Relaxed crystal structures

CuNi4O5 (C2/m), relaxed in r2SCAN+U:
{"group": "C2/m", "cell": {"a": 9.78, "b": 2.925, "c": 7.261, "beta": 117.42}, "sites": [["Cu", "2a", 0, 0, 0], ["Ni", "4i", 0.1982, 0, 0.7959], ["Ni", "4i", 0.3988, 0, 0.6014], ["O", "2c", 0, 0, 0.5], ["O", "4i", 0.2125, 0, 0.3132], ["O", "4i", 0.4015, 0, 0.0944]]}

CuNi4O5 (P-1), relaxed in r2SCAN+U:
{"group": "P-1", "cell": {"a": 5.127, "b": 8.43, "c": 6.596, "alpha": 89.97, "beta": 129.97, "gamma": 114.3}, "sites": [["Cu", "1a", 0, 0, 0], ["Cu", "1c", 0, 0.5, 0], ["Ni", "2i", 0.399, 0.1022, 0.6], ["Ni", "2i", 0.4036, 0.5987, 0.5998], ["Ni", "2i", 0.7913, 0.2005, 0.1938], ["Ni", "2i", 0.8035, 0.6981, 0.2022], ["O", "2i", -0.007, 0.2693, -0.0059], ["O", "2i", 0.1936, 0.0508, 0.8021], ["O", "2i", 0.2093, 0.5508, 0.7959], ["O", "2i", 0.5788, 0.1436, 0.3872], ["O", "2i", 0.6329, 0.6589, 0.4209]]}

CuNi3O4 (I4/mcm), relaxed in r2SCAN+U:
{"group": "I4/mcm", "cell": {"a": 5.973, "c": 8.292}, "sites": [["Cu", "4d", 0, 0.5, 0], ["Ni", "4c", 0, 0, 0], ["Ni", "8e", 0.25, 0.25, 0.25], ["O", "4a", 0, 0, 0.25], ["O", "4b", 0, 0.5, 0.25], ["O", "8h", 0.2275, 0.7275, 0]]}

CuNi3O4 (I4/mcm), relaxed in r2SCANh:
{"group": "I4/mcm", "cell": {"a": 5.949, "c": 8.245}, "sites": [["Cu", "4d", 0, 0.5, 0], ["Ni", "4c", 0, 0, 0], ["Ni", "8e", 0.25, 0.25, 0.25], ["O", "4a", 0, 0, 0.25], ["O", "4b", 0, 0.5, 0.25], ["O", "8h", 0.227, 0.727, 0]]}

Li5CuO3 (P3m1), relaxed in r2SCAN+U:
{"group": "P3m1", "cell": {"a": 3.268, "c": 8.303}, "sites": [["Cu", "1a", 0, 0, 0.26], ["Li", "1a", 0, 0, 0.7666], ["Li", "1c", "2/3", "1/3", 0.6115], ["Li", "1c", "2/3", "1/3", 0.0868], ["Li", "1b", "1/3", "2/3", 0.9283], ["Li", "1b", "1/3", "2/3", 0.4472], ["O", "1a", 0, 0, 0.0064], ["O", "1c", "2/3", "1/3", 0.3796], ["O", "1b", "1/3", "2/3", 0.6929]]}

Li5CuO3 (Pm), no spin, relaxed in r2SCAN+U:
{"group": "Pm", "cell": {"a": 5.719, "b": 3.238, "c": 8.399, "beta": 90.5}, "sites": [["Li", "1a", 0, 0, 0], ["Li", "1a", 0.0118, 0, 0.4217], ["Li", "1a", 0.3374, 0, 0.6309], ["Li", "1a", 0.3514, 0, 0.1098], ["Li", "1a", 0.6595, 0, 0.2874], ["Li", "1b", 0.1581, 0.5, 0.2628], ["Li", "1b", 0.4645, 0.5, 0.4386], ["Li", "1b", 0.479, 0.5, 0.9143], ["Li", "1b", 0.7869, 0.5, 0.1116], ["Li", "1b", 0.8156, 0.5, 0.5746], ["Cu", "1a", 0.7323, 0, 0.7909], ["Cu", "1b", 0.0843, 0.5, 0.7959], ["O", "1a", 0.3283, 0, 0.3414], ["O", "1a", 0.6579, 0, 0.0287], ["O", "1a", 0.9995, 0, 0.642], ["O", "1b", 0.1656, 0.5, 0.0331], ["O", "1b", 0.5016, 0.5, 0.6766], ["O", "1b", 0.8267, 0.5, 0.3417]]}

CuNi4O5 (C2/m), relaxed in r2SCAN+U:
{"group": "C2/m", "cell": {"a": 5.222, "b": 2.907, "c": 12.492, "beta": 102.24}, "sites": [["Cu", "2a", 0, 0, 0], ["Ni", "4i", 0.8527, 0, 0.2032], ["Ni", "4i", 0.6177, 0, 0.4011], ["O", "4i", 0.4848, 0, 0.1074], ["O", "4i", 0.2348, 0, 0.3023], ["O", "2c", 0, 0, 0.5]]}

CuNi4O5 (Cmcm), relaxed in r2SCAN+U:
{"group": "Cmcm", "cell": {"a": 2.899, "b": 5.23, "c": 24.569}, "sites": [["Cu", "4c", 0, 0.8001, 0.25], ["Ni", "8f", 0, 0.3317, 0.0491], ["Ni", "8f", 0, 0.9948, 0.1474], ["O", "4a", 0, 0, 0], ["O", "8f", 0, 0.664, 0.0982], ["O", "8f", 0, 0.3119, 0.195]]}
